Relaxed structures: I4/mmm In(001) on Pm-3m Ti3AlC(100)

8 cells of In(001) on 5 of Ti3AlC(100), with [1-10] along [012]; the film is strained by −0.5% and −0.5% in the plane and +1.4% along its normal. The learned potential PET-MAD placed the film on the substrate, for up to three pairs of terminations. DFT then relaxed up to 6 Å on each side of the interface, with the rest of the substrate held and the rest of the film rigid, and the same atoms of each slab alone.

The interface (Al15C15In40Ti45), relaxed in r2SCAN+rVV10:
115
Lattice="4.163 8.326 0 -8.326 4.163 0 0 0 35.84" pbc="T T F"
C -2.082 2.08 6.854
C -6.245 6.243 6.854
C -2.082 6.243 6.854
C 2.081 6.243 6.854
C -2.082 10.406 6.854
Ti -4.163 2.081 7.141
Ti 0 2.081 7.141
Ti -6.246 4.161 7.141
Ti -2.083 4.161 7.141
Ti 2.08 4.161 7.141
Ti -4.163 6.244 7.141
Ti -0.001 6.244 7.141
Ti -2.083 8.324 7.141
Ti 2.08 8.324 7.141
Ti -4.163 10.407 7.141
Al -0.002 0.001 9.04
Al -4.164 4.164 9.04
Al -0.001 4.164 9.04
Al -4.164 8.327 9.04
Al -0.001 8.327 9.04
Ti -2.083 2.081 9.07
Ti -6.246 6.244 9.07
Ti -2.083 6.244 9.07
Ti 2.08 6.244 9.07
Ti -2.083 10.407 9.07
C -2.085 2.08 11.126
Ti -0.004 2.078 11.136
Ti -6.243 4.162 11.138
Ti -2.08 4.162 11.138
C -6.248 6.243 11.126
Ti -4.167 6.241 11.136
C -2.085 6.243 11.126
Ti -0.004 6.241 11.136
C 2.078 6.243 11.126
Ti -6.243 8.325 11.138
Ti -2.08 8.325 11.138
Ti 2.083 8.325 11.138
Ti -4.167 10.404 11.136
C -2.085 10.406 11.126
Ti -0.004 10.404 11.136
Ti -2.084 2.083 13.208
Al -4.16 4.159 13.205
Al 0 4.165 13.205
Ti -6.242 6.244 13.208
Ti -2.083 6.242 13.221
Ti 2.077 6.24 13.208
Al -4.166 8.32 13.205
Al -0.006 8.325 13.205
Al 4.162 8.324 13.194
Ti -2.081 10.401 13.208
Ti 0.003 2.074 15.248
Ti -6.251 4.156 15.248
Ti 2.085 8.328 15.248
Ti -4.169 10.411 15.248
C -2.08 2.083 15.291
Ti -2.063 4.163 15.284
Ti 2.08 4.161 15.284
C -6.243 6.239 15.291
Ti -4.162 6.222 15.285
C -2.083 6.242 15.321
C 2.077 6.246 15.291
Ti -0.004 6.262 15.285
Ti -2.103 8.321 15.285
C -2.087 10.402 15.291
Ti -0.002 10.405 15.284
Al -4.176 4.139 17.226
Al 0.021 4.15 17.226
Al -4.186 8.335 17.226
Al 0.01 8.346 17.226
Al 4.162 8.324 17.214
Ti -2.076 2.069 17.378
Ti -6.257 6.237 17.378
Ti -2.082 6.243 17.442
Ti 2.09 6.249 17.378
Ti -2.089 10.416 17.378
In 0.137 2.214 19.537
In -6.114 4.024 19.536
In 1.948 8.462 19.536
In -4.303 10.271 19.537
In -2.413 3.998 19.568
In 0.166 5.91 19.572
In -4.33 6.574 19.569
In -1.752 8.489 19.569
In -4.165 2.083 21.471
In 2.082 4.163 21.482
In -2.083 6.249 21.831
In -0.001 0.005 21.963
In -1.01 3.145 22.221
In -5.187 5.174 22.221
In 1.023 7.324 22.222
In -3.155 9.357 22.222
In -2.082 1.047 24.363
In 1.04 2.088 24.363
In -6.245 3.129 24.363
In -3.123 4.17 24.363
In -0.001 5.21 24.363
In 3.122 6.251 24.363
In -4.163 7.292 24.363
In -1.041 8.333 24.363
In 0 -0.001 26.721
In -4.163 2.081 26.721
In -1.04 3.122 26.721
In 2.082 4.162 26.721
In -5.204 5.203 26.721
In -2.081 6.244 26.721
In 1.041 7.285 26.721
In -3.122 9.366 26.721
In -2.081 1.046 29.097
In 1.041 2.086 29.097
In -6.244 3.127 29.097
In -3.122 4.168 29.097
In 0.001 5.209 29.097
In 3.123 6.249 29.097
In -4.162 7.29 29.097
In -1.04 8.331 29.097

The strained slab of I4/mmm In(001) alone (In40), relaxed in r2SCAN+rVV10:
40
Lattice="4.163 8.326 0 -8.326 4.163 0 0 0 23.04" pbc="T T F"
In -2.083 1.057 6.786
In 1.039 2.097 6.786
In -6.246 3.138 6.786
In -3.124 4.179 6.786
In -0.002 5.22 6.786
In 3.121 6.26 6.786
In -4.164 7.301 6.786
In -1.042 8.342 6.786
In -0.002 0.013 9.163
In -4.165 2.094 9.163
In -1.042 3.135 9.163
In 2.08 4.176 9.163
In -5.205 5.216 9.163
In -2.083 6.257 9.163
In 1.039 7.298 9.163
In -3.124 9.379 9.163
In -2.083 1.056 11.52
In 1.039 2.097 11.52
In -6.246 3.138 11.52
In -3.124 4.178 11.52
In -0.001 5.219 11.52
In 3.121 6.26 11.52
In -4.164 7.301 11.52
In -1.042 8.341 11.52
In -0.001 0.008 13.878
In -4.164 2.089 13.878
In -1.042 3.13 13.878
In 2.081 4.171 13.878
In -5.205 5.212 13.878
In -2.082 6.252 13.878
In 1.04 7.293 13.878
In -3.123 9.375 13.878
In -2.082 1.054 16.254
In 1.04 2.095 16.254
In -6.245 3.136 16.254
In -3.123 4.177 16.254
In 0 5.217 16.254
In 3.122 6.258 16.254
In -4.163 7.299 16.254
In -1.041 8.34 16.254
